Relaxed surfaces of Bi12RhReTa2O28 (P1)

Miller indices refer to the conventional cell with roughly a = 7.9 Å, b = 10.9 Å, c = 7.6 Å, alpha = 90.1°, beta = 90.1°, gamma = 89.5°. A slab's termination, or an adsorbate's site, needn't be the most stable one. Unless it was free, the lattice is the bulk crystal's, which may come from another functional.

A (011) slab (24 Bi, 56 O, 2 Re, 2 Rh and 4 Ta atoms), relaxed in r2SCAN with the first 35 atoms held:
88
Lattice="7.8807 0 0 0.0766 13.3025 0 0 0 27.1773" pbc="T T F"
Bi 5.743 9.929 11.546
Ta 0.005 0.065 11.721
Re 3.748 6.645 11.738
Bi 7.471 6.623 11.688
Bi 2.004 9.922 11.673
Bi 5.82 3.393 11.825
Bi 2.099 3.454 11.783
Bi 4.308 13.21 11.751
O 1.389 1.278 12.141
O 6.417 1.275 12.127
O 3.852 11.155 12.234
O 0.097 4.659 12.282
O 2.324 7.362 12.546
O 5.049 7.487 12.76
O 3.793 5.114 12.882
O 7.949 12.626 13.503
O 6.51 10.258 13.674
O 1.511 10.199 13.779
O 2.339 3.136 14.188
O 5.258 3.104 14.259
O 3.911 0.031 14.471
O 7.691 6.73 14.453
Bi 1.826 1.092 14.753
Rh 3.781 4.394 14.825
Ta 7.808 11.066 14.768
Bi 5.861 1.15 14.894
Bi 0.199 4.602 14.889
Bi 5.791 7.741 14.965
Bi 3.57 11.198 14.963
Bi 1.704 7.825 15.084
O 2.162 5.591 15.323
O 5.198 5.76 15.478
O 1.651 11.908 15.731
O 0.061 2.017 15.871
O 3.731 8.673 15.903
O 7.272 2.333 7.258
O 2.488 7.552 8.071
O 5.458 7.57 8.221
O 1.765 0.99 8.348
O 4.002 4.619 8.267
O 0.064 11.169 8.376
Bi 2.033 5.522 8.455
Bi 5.875 5.564 8.588
Bi 0.361 8.787 8.719
Bi 2.009 12.046 8.749
Ta 0.122 2.114 8.839
Bi 3.594 2.143 8.772
Rh 3.92 8.685 8.758
Bi 6.071 12.084 8.78
O 2.283 9.822 9.216
O 5.318 10.164 9.304
O 1.715 3.257 9.38
O 4.033 13.209 9.644
O 7.45 0.476 9.731
O 0.301 6.604 9.669
O 6.843 3.224 9.894
O 2.802 5.583 10.527
O 3.857 8.076 10.541
O 5.534 5.815 10.771
O 7.837 9.262 10.787
O 3.964 2.478 10.866
O 1.387 12.033 10.896
O 6.274 12.053 11.104
O 7.915 9.459 15.862
O 6.604 12.026 15.943
O 2.827 1.397 16.668
O 3.756 3.991 16.791
O 5.48 1.471 17.018
O 7.765 4.671 17.007
O 1.179 7.443 17.141
O 3.987 11.372 17.094
O 6.11 7.708 17.269
Bi 5.494 5.413 17.621
Bi 1.934 5.471 17.748
Bi 7.426 2.103 17.892
Bi 4.254 8.77 17.951
Ta 7.835 8.814 18.04
Bi 1.962 12.145 17.956
Bi 5.899 12.155 17.959
O 7.863 0.013 18.133
Re 3.676 2.189 18.117
O 3.763 6.643 18.139
O 6.312 10.089 18.263
O 1.302 10.183 18.319
O 2.234 2.908 18.793
O 4.965 3.148 18.877
O 3.804 0.73 19.052
O 7.836 7.88 19.523

A (011) slab (24 Bi, 56 O, 2 Re, 2 Rh and 4 Ta atoms), relaxed in r2SCAN with the first 36 atoms held:
88
Lattice="7.8807 0 0 0.0766 13.3025 0 0 0 26.7278" pbc="T T F"
O 7.815 9.297 11.024
O 4.005 2.537 11.1
O 1.284 11.89 11.227
O 6.244 12.096 11.35
Bi 5.743 9.929 11.717
Bi 2.004 9.922 11.845
Ta 0.005 0.065 11.893
Re 3.748 6.645 11.909
Bi 7.471 6.623 11.86
Bi 4.308 13.21 11.922
Bi 5.82 3.393 11.997
Bi 2.099 3.454 11.954
O 1.389 1.278 12.313
O 6.417 1.275 12.298
O 3.852 11.155 12.405
O 0.097 4.659 12.453
O 2.324 7.362 12.718
O 5.049 7.487 12.931
O 3.793 5.114 13.054
O 7.949 12.626 13.674
O 6.51 10.258 13.846
O 1.511 10.199 13.951
O 2.339 3.136 14.359
O 5.258 3.104 14.431
O 3.911 0.031 14.642
O 7.691 6.73 14.624
Bi 1.826 1.092 14.924
Ta 7.808 11.066 14.939
Rh 3.781 4.394 14.996
Bi 5.861 1.15 15.066
Bi 0.199 4.602 15.06
Bi 5.791 7.741 15.137
Bi 3.57 11.198 15.134
Bi 1.704 7.825 15.256
O 2.162 5.591 15.494
O 5.198 5.76 15.649
O 7.856 3.738 7.539
O 6.486 1.145 7.894
O 1.591 1.247 8.115
O 2.345 7.606 8.3
O 5.29 7.533 8.394
O 7.849 11.218 8.418
O 3.919 4.578 8.504
Ta 7.808 2.305 8.623
Bi 1.883 5.527 8.644
Bi 5.824 5.526 8.772
Bi 3.486 2.275 8.924
Bi 0.346 8.984 8.888
Bi 6.165 12.448 8.881
Rh 3.861 8.715 8.992
Bi 1.785 12.391 9.005
O 2.258 9.944 9.433
O 5.233 10.086 9.542
O 1.654 3.149 9.781
O 7.827 0.328 9.949
O 0.203 6.521 9.866
O 3.812 13.298 9.881
O 6.708 3.137 10.021
O 3.823 8.055 10.73
O 2.778 5.598 10.753
O 5.499 5.828 11.01
O 0.041 2.005 16.053
O 7.864 9.397 16.116
O 1.631 11.826 16.073
O 3.749 8.655 16.204
O 6.645 11.886 16.224
O 2.807 1.291 16.95
O 3.737 3.943 16.983
O 7.789 4.66 17.23
O 5.498 1.298 17.277
O 4.037 11.398 17.318
O 1.098 7.439 17.595
O 6.183 7.692 17.702
Bi 5.485 5.314 17.769
Bi 1.98 5.302 17.903
Ta 7.833 8.976 17.918
Bi 7.449 2.072 18.078
Bi 4.258 8.684 18.226
Bi 2.033 12.191 18.183
Bi 5.89 12.217 18.19
Re 3.698 2.131 18.343
O 0.037 0.005 18.362
O 3.781 6.584 18.375
O 1.298 10.116 18.566
O 6.397 10.056 18.625
O 2.262 2.921 19.014
O 5.028 3.1 19.043
O 3.801 0.686 19.334

A (001) slab (24 Bi, 56 O, 2 Re, 2 Rh and 4 Ta atoms), relaxed in r2SCAN with the first 35 atoms held:
88
Lattice="7.8807 0 0 -0.0036 10.8829 0 0 0 29.0235" pbc="T T F"
Bi 0.203 0.052 11.681
Ta 0.005 5.402 11.678
Rh 3.781 10.728 11.747
Bi 4.231 5.29 11.792
O 2.339 9.331 11.945
O 1.207 3.809 11.976
O 6.167 4.049 11.96
O 5.258 9.347 12.021
O 7.739 1.566 13.293
O 3.776 3.88 13.363
Bi 5.667 2.48 13.5
Bi 1.927 2.548 13.609
O 7.872 5.812 13.563
Bi 1.826 7.978 13.577
O 3.754 0.244 13.72
Bi 5.861 8.107 13.66
O 3.911 6.946 13.953
O 0.061 9.376 13.965
O 6.434 3.968 15.058
O 1.435 3.98 15.178
O 2.734 9.195 15.22
O 5.432 9.584 15.267
Ta 7.731 5.256 15.493
Bi 7.39 10.734 15.508
Re 3.668 10.78 15.536
Bi 3.494 5.476 15.577
O 2.247 0.947 15.789
O 1.574 6.498 15.802
O 4.972 1.172 15.893
O 6.611 6.737 15.922
O 0.017 9.462 17.118
O 3.925 6.947 17.222
O 7.825 4.617 17.4
Bi 2.019 8.188 17.398
O 3.712 10.178 17.35
O 6.891 5.128 7.019
O 3.232 10.447 6.987
O 1.991 6.648 7.792
O 5.691 1.32 7.899
O 1.759 4.136 7.949
Bi 7.606 0.137 7.976
Bi 3.666 5.335 7.981
O 5.751 9.803 8.041
Re 4.258 0.101 8.236
Ta 0.311 5.482 8.151
O 3.468 1.644 8.771
O 7.688 7.202 8.947
O 4.225 6.905 9.39
O 0.347 9.774 9.533
Bi 1.858 8.102 9.618
O 7.672 1.474 9.711
O 7.727 4.559 9.807
O 3.821 10.14 9.782
Bi 5.793 2.711 9.854
Bi 1.832 2.815 9.935
Bi 5.872 8.179 9.921
O 3.698 4.184 9.964
O 1.412 6.579 11.191
O 5.247 1.35 11.381
O 6.378 6.612 11.4
O 2.143 1.091 11.468
O 7.538 1.558 17.464
Bi 5.809 2.728 17.524
O 3.474 4.085 17.545
Bi 5.741 8.15 17.475
Bi 1.569 2.864 17.586
O 5.167 1.37 19.123
O 1.271 6.708 19.111
O 2.132 1.225 19.221
O 6.275 6.759 19.215
Rh 3.707 10.816 19.35
Bi 4.077 5.169 19.421
Bi 0.015 10.721 19.368
O 1.139 3.781 19.629
O 6.148 4.035 19.558
Ta 7.744 5.289 19.555
O 2.22 9.454 19.571
O 5.281 9.538 19.554
O 3.777 7.092 20.682
O 7.719 8.961 20.696
O 3.703 3.531 20.796
O 7.644 1.298 20.909
Bi 1.719 7.824 20.962
Bi 5.74 8.069 20.998
Bi 5.454 2.145 21.103
Bi 1.919 2.245 21.127
O 3.751 0.665 21.195
O 7.825 5.753 21.283

A (01-1) slab (24 Bi, 56 O, 2 Re, 2 Rh and 4 Ta atoms), relaxed in r2SCAN with the first 36 atoms held:
88
Lattice="7.8807 0 0 -0.0838 13.2547 0 0 0 27.0246" pbc="T T F"
O 0.1 1.998 11.189
O 5.201 5.377 11.252
O 3.776 8.527 11.318
O 2.166 5.174 11.357
O 1.574 12.07 11.812
O 6.611 12.335 11.773
Bi 2.103 1.115 12.149
Bi 0.203 4.427 12.138
Bi 5.824 1.134 12.221
Bi 5.667 7.459 12.233
Bi 3.494 11.105 12.215
Rh 3.785 4.295 12.311
Bi 1.927 7.577 12.284
Ta 7.731 10.876 12.272
O 7.739 6.591 12.588
O 1.435 9.65 12.746
O 6.434 9.571 12.655
O 3.925 13.253 12.717
O 2.343 3.265 13.274
O 5.262 3.321 13.328
O 3.754 5.754 13.697
O -0.056 11.447 14.201
O 1.393 0.705 14.316
O 6.421 0.69 14.314
O 0.065 4.461 14.903
O 4.972 7.761 14.943
O 3.655 11.12 14.909
O 2.247 7.517 14.988
Ta -0.076 13.148 15.311
Bi 1.829 3.094 15.387
Bi 5.865 3.246 15.381
Re 3.671 6.512 15.383
Bi 7.394 6.458 15.387
Bi 1.627 10.06 15.424
Bi 5.714 9.92 15.462
Bi 4.151 13.122 15.469
O 4.101 1.382 7.621
O 0.023 7.144 7.963
O 1.482 9.677 8.325
O 6.351 9.675 8.282
O 2.6 3.296 8.78
O 3.756 6.638 8.925
Ta -0.048 8.701 8.925
O -0.064 13.097 8.901
Re 3.823 2.116 9.146
O 5.313 3.285 9.112
Bi 7.395 1.998 9.181
Bi 5.757 5.5 9.218
Bi 1.671 5.794 9.152
Bi 4.222 8.703 9.212
Bi 1.735 11.692 9.242
Bi 6.097 11.957 9.475
O 2.839 0.759 9.846
O 5.584 0.9 9.801
O 7.707 4.714 10.021
O 6.173 7.822 10.142
O 3.776 11.165 10.104
O 1.176 7.667 10.286
O 0.003 10.505 10.328
O 3.804 2.626 11.2
O 2.702 5.025 16.089
O 5.474 5.411 16.075
O 4.042 2.444 16.338
O 7.613 9.049 16.286
O 6.066 12.208 16.362
O 7.812 1.424 16.54
O 1.112 12.068 16.53
O 3.567 6.898 17.257
O 0.193 6.477 17.382
O 5.023 9.815 17.44
O 2.074 9.573 17.585
O 3.539 13.137 17.588
O 1.775 2.799 17.925
Rh 3.7 8.49 18.29
Bi 3.697 2.109 18.421
Bi 2.082 5.497 18.396
Bi 0.215 8.64 18.387
Ta 0.04 1.768 18.454
Bi 5.741 11.836 18.535
Bi 5.803 5.568 18.575
Bi 1.813 11.937 18.596
O 6.392 0.654 18.718
O 4.028 4.445 18.767
O 7.684 11.028 18.797
O 7.174 3.324 19.007
O 5.309 7.554 19.002
O 2.209 7.526 19.225
O 1.282 0.61 19.364
